Relaxed surfaces of Pd5Pt3As2Te14 (P-3m1)

Miller indices refer to the conventional cell with roughly a = 8.0 Å, c = 10.4 Å. A slab's termination, or an adsorbate's site, needn't be the most stable one. Unless it was free, the lattice is the bulk crystal's, which may come from another functional.

A (0001) slab (2 As, 5 Pd, 3 Pt and 14 Te atoms), relaxed in r2SCAN with the first 8 atoms held:
24
Lattice="8.0652 0 0 -4.0326 6.9846 0 0 0 22.2487" pbc="T T F"
As 4.033 2.328 9.641
Te 0 2.364 9.831
Te -1.985 5.803 9.831
Te 1.985 5.803 9.831
Te 2.043 1.179 12.328
Te 6.022 1.179 12.328
Te 4.033 4.626 12.328
Te 0 4.656 12.303
Te 2.05 1.183 7.15
Te 6.015 1.183 7.15
Te 4.033 4.618 7.15
As 0 4.656 7.436
Pd 0 0 8.493
Pt 4.033 0.003 8.517
Pt 2.019 3.491 8.517
Pt 6.046 3.491 8.517
Pd 0 0 13.662
Pd 4.033 0.002 13.695
Pd 2.018 3.491 13.695
Pd 6.047 3.491 13.695
Te 0 2.317 15.066
Te 4.033 2.328 15.082
Te -2.026 5.826 15.066
Te 2.026 5.826 15.066

A (0001) slab (2 As, 5 Pd, 3 Pt and 14 Te atoms), relaxed in r2SCAN with the first 12 atoms held:
24
Lattice="8.0652 0 0 -4.0326 6.9846 0 0 0 22.2487" pbc="T T F"
Te 2.05 1.183 5.9
Te 6.015 1.183 5.9
Te 4.033 4.618 5.9
As 0 4.656 6.186
Pd 0 0 7.243
Pt 4.033 0.003 7.267
Pt 2.019 3.491 7.267
Pt 6.046 3.491 7.267
As 4.033 2.328 8.391
Te 0 2.364 8.581
Te -1.985 5.803 8.581
Te 1.985 5.803 8.581
Te 2.057 1.187 11.114
Te 6.008 1.187 11.114
Te 4.033 4.61 11.114
Te 0 4.656 11.164
Pd 0 0 12.436
Pd 4.033 0.01 12.506
Pd 2.025 3.487 12.506
Pd 6.04 3.487 12.506
Te 0 2.301 13.861
Te 4.033 2.328 13.898
Te -2.039 5.834 13.861
Te 2.039 5.834 13.861

A (0001) slab with H added as an adsorbate (2 As, 1 H, 5 Pd, 3 Pt and 14 Te atoms), relaxed in r2SCAN with the first 12 atoms held:
25
Lattice="8.0652 0 0 -4.0326 6.9846 0 0 0 22.2487" pbc="T T F"
Te 0 2.317 5.933
Te 4.033 2.328 5.916
Te -2.026 5.826 5.933
Te 2.026 5.826 5.933
Pd 0 0 7.336
Pd 4.033 0.002 7.304
Pd 2.018 3.491 7.304
Pd 6.047 3.491 7.304
Te 2.043 1.179 8.671
Te 6.022 1.179 8.671
Te 4.033 4.626 8.671
Te 0 4.656 8.696
Te 0 2.322 11.214
Te -2.022 5.824 11.214
Te 2.022 5.824 11.214
As 4.033 2.328 11.437
Pd 0 0 12.6
Pt 4.033 0.023 12.558
Pt 2.036 3.481 12.558
Pt 6.029 3.481 12.558
As 0 4.656 13.586
Te 2.064 1.192 13.942
Te 6.001 1.192 13.942
Te 4.033 4.601 13.942
H 0 4.656 15.114

A (0001) slab with H added as an adsorbate (2 As, 1 H, 5 Pd, 3 Pt and 14 Te atoms), relaxed in r2SCAN with the first 12 atoms held:
25
Lattice="8.0652 0 0 -4.0326 6.9846 0 0 0 22.2487" pbc="T T F"
Te 0 2.317 5.933
Te 4.033 2.328 5.916
Te -2.026 5.826 5.933
Te 2.026 5.826 5.933
Pd 0 0 7.336
Pd 4.033 0.002 7.304
Pd 2.018 3.491 7.304
Pd 6.047 3.491 7.304
Te 2.043 1.179 8.671
Te 6.022 1.179 8.671
Te 4.033 4.626 8.671
Te 0 4.656 8.696
Te 2.064 5.846 11.216
Te 0.03 2.389 11.288
Te -1.947 5.814 11.29
As 4.025 2.322 11.404
Pd 0.045 0.025 12.608
Pt 4.093 0.022 12.559
Pt 5.979 3.45 12.569
Pt 2.067 3.531 12.558
H -0.931 4.117 13.827
Te 2.111 1.217 13.933
Te 6.042 1.185 13.961
Te 4.048 4.638 13.96
As 0.464 4.923 13.977

A (0001) slab with S added as an adsorbate (2 As, 5 Pd, 3 Pt, 1 S and 14 Te atoms), relaxed in r2SCAN with the first 12 atoms held:
25
Lattice="8.0652 0 0 -4.0326 6.9846 0 0 0 22.2487" pbc="T T F"
Te 0 2.317 5.933
Te 4.033 2.328 5.916
Te -2.026 5.826 5.933
Te 2.026 5.826 5.933
Pd 0 0 7.336
Pd 4.033 0.002 7.304
Pd 2.018 3.491 7.304
Pd 6.047 3.491 7.304
Te 2.043 1.179 8.671
Te 6.022 1.179 8.671
Te 4.033 4.626 8.671
Te 0 4.656 8.696
Te -0.001 2.326 11.206
Te -2.018 5.819 11.206
Te 2.016 5.818 11.206
As 4.031 2.325 11.35
Pt 4.032 0.031 12.514
Pt 2.044 3.474 12.513
Pt 6.019 3.474 12.513
Pd 4.032 6.983 12.593
As -0.002 4.654 13.677
Te 2.076 1.198 13.919
Te 5.987 1.198 13.918
Te 4.031 4.584 13.918
S -0.009 4.654 15.748
